Relaxed structures: Pbca ZnSb(001) on Fm-3m Ar(111)

1 cell of ZnSb(001) on 4 of Ar(111), with [100] along [1-21]; the film is strained by +2.4% and −4.8% in the plane and +0.9% along its normal. The learned potential PET-MAD placed the film on the substrate, for up to three pairs of terminations. DFT then relaxed up to 6 Å on each side of the interface, with the rest of the substrate held and the rest of the film rigid, and the same atoms of each slab alone.

The interface (28 Ar, 24 Sb and 24 Zn atoms), relaxed in r2SCAN+rVV10:
76
Lattice="0 6.3399 0 -7.3206 0 0 0 0 57.6" pbc="T T F"
Ar -5.524 3.157 6.509
Ar -1.864 3.157 6.509
Ar -3.694 6.327 6.509
Ar -0.034 6.327 6.509
Ar -5.533 1.038 9.598
Ar -1.873 1.038 9.598
Ar -3.703 4.208 9.598
Ar -0.043 4.208 9.598
Ar -3.66 2.113 12.737
Ar 0 2.113 12.737
Ar -5.49 5.283 12.737
Ar -1.83 5.283 12.737
Ar -3.66 0 15.726
Ar 0 0 15.726
Ar -5.49 3.17 15.726
Ar -1.83 3.17 15.726
Ar -5.49 1.057 18.715
Ar -1.83 1.057 18.715
Ar -3.66 4.227 18.715
Ar 0 4.227 18.715
Ar -5.607 3.148 21.707
Ar -1.918 3.188 21.69
Ar -3.654 0.037 21.992
Ar -7.3 6.331 22.756
Ar -4.12 4.04 24.8
Ar -0.473 3.268 24.9
Ar -5.383 0.915 26.016
Ar -1.779 0.063 26.1
Sb -2.793 2.962 28.611
Sb -6.45 4.472 28.614
Zn -0.502 2.283 29.489
Zn -4.16 5.153 29.489
Sb -3.933 1.234 30.528
Sb -0.272 6.203 30.528
Zn -5.826 2.993 30.831
Zn -2.16 4.44 30.828
Zn -2.473 1.754 32.601
Zn -6.142 5.679 32.606
Sb -0.217 3.072 32.875
Sb -3.881 4.362 32.864
Sb -6.261 1.206 34.568
Sb -2.627 6.228 34.57
Zn -3.955 2.403 34.738
Zn -0.309 5.045 34.749
Zn -0.303 1.878 36.729
Zn -3.957 5.571 36.738
Sb -2.627 3.055 36.91
Sb -6.265 4.382 36.914
Sb -3.812 1.2 38.653
Sb -0.176 6.219 38.652
Zn -6.131 2.382 38.831
Zn -2.482 5.024 38.827
Zn -2.483 1.856 40.819
Zn -6.133 5.55 40.816
Sb -0.172 3.044 40.999
Sb -3.812 4.374 40.996
Sb -6.261 1.206 42.737
Sb -2.627 6.228 42.739
Zn -3.955 2.403 42.908
Zn -0.309 5.045 42.918
Zn -0.303 1.878 44.899
Zn -3.957 5.571 44.908
Sb -2.627 3.055 45.079
Sb -6.265 4.382 45.083
Sb -3.855 1.174 46.799
Sb -0.193 6.264 46.79
Zn -6.118 2.501 47.027
Zn -2.453 4.939 47.029
Zn -2.138 1.293 48.808
Zn -5.803 6.15 48.804
Sb -0.234 3.015 49.141
Sb -3.897 4.426 49.139
Zn -4.191 2.007 50.11
Zn -0.527 5.433 50.118
Sb -6.443 1.241 51.048
Sb -2.785 6.199 51.044

The strained slab of Pbca ZnSb(001) alone (24 Sb and 24 Zn atoms), relaxed in r2SCAN+rVV10:
48
Lattice="0 6.3399 0 -7.3206 0 0 0 0 35.84" pbc="T T F"
Sb -2.846 2.939 6.708
Sb -6.504 4.494 6.708
Zn -0.548 2.295 7.595
Zn -4.207 5.139 7.595
Sb -3.986 1.224 8.635
Sb -0.324 6.21 8.634
Zn -5.865 3.002 8.922
Zn -2.199 4.431 8.918
Zn -2.514 1.752 10.695
Zn -6.183 5.68 10.7
Sb -0.262 3.075 10.966
Sb -3.925 4.359 10.955
Sb -6.306 1.206 12.661
Sb -2.672 6.228 12.663
Zn -4.001 2.403 12.831
Zn -0.354 5.045 12.841
Zn -0.348 1.879 14.822
Zn -4.002 5.571 14.831
Sb -2.672 3.055 15.003
Sb -6.311 4.382 15.007
Sb -3.858 1.2 16.746
Sb -0.222 6.219 16.745
Zn -6.176 2.382 16.924
Zn -2.528 5.024 16.92
Zn -2.528 1.856 18.912
Zn -6.179 5.55 18.909
Sb -0.218 3.044 19.092
Sb -3.858 4.374 19.089
Sb -6.306 1.206 20.831
Sb -2.672 6.228 20.832
Zn -4.001 2.403 21.001
Zn -0.354 5.045 21.011
Zn -0.348 1.879 22.992
Zn -4.002 5.571 23.001
Sb -2.672 3.055 23.172
Sb -6.311 4.382 23.176
Sb -3.9 1.174 24.892
Sb -0.238 6.264 24.883
Zn -6.164 2.501 25.12
Zn -2.499 4.939 25.122
Zn -2.184 1.293 26.901
Zn -5.849 6.15 26.897
Sb -0.279 3.015 27.234
Sb -3.942 4.426 27.233
Zn -4.237 2.007 28.203
Zn -0.573 5.433 28.211
Sb -6.489 1.241 29.141
Sb -2.83 6.199 29.137
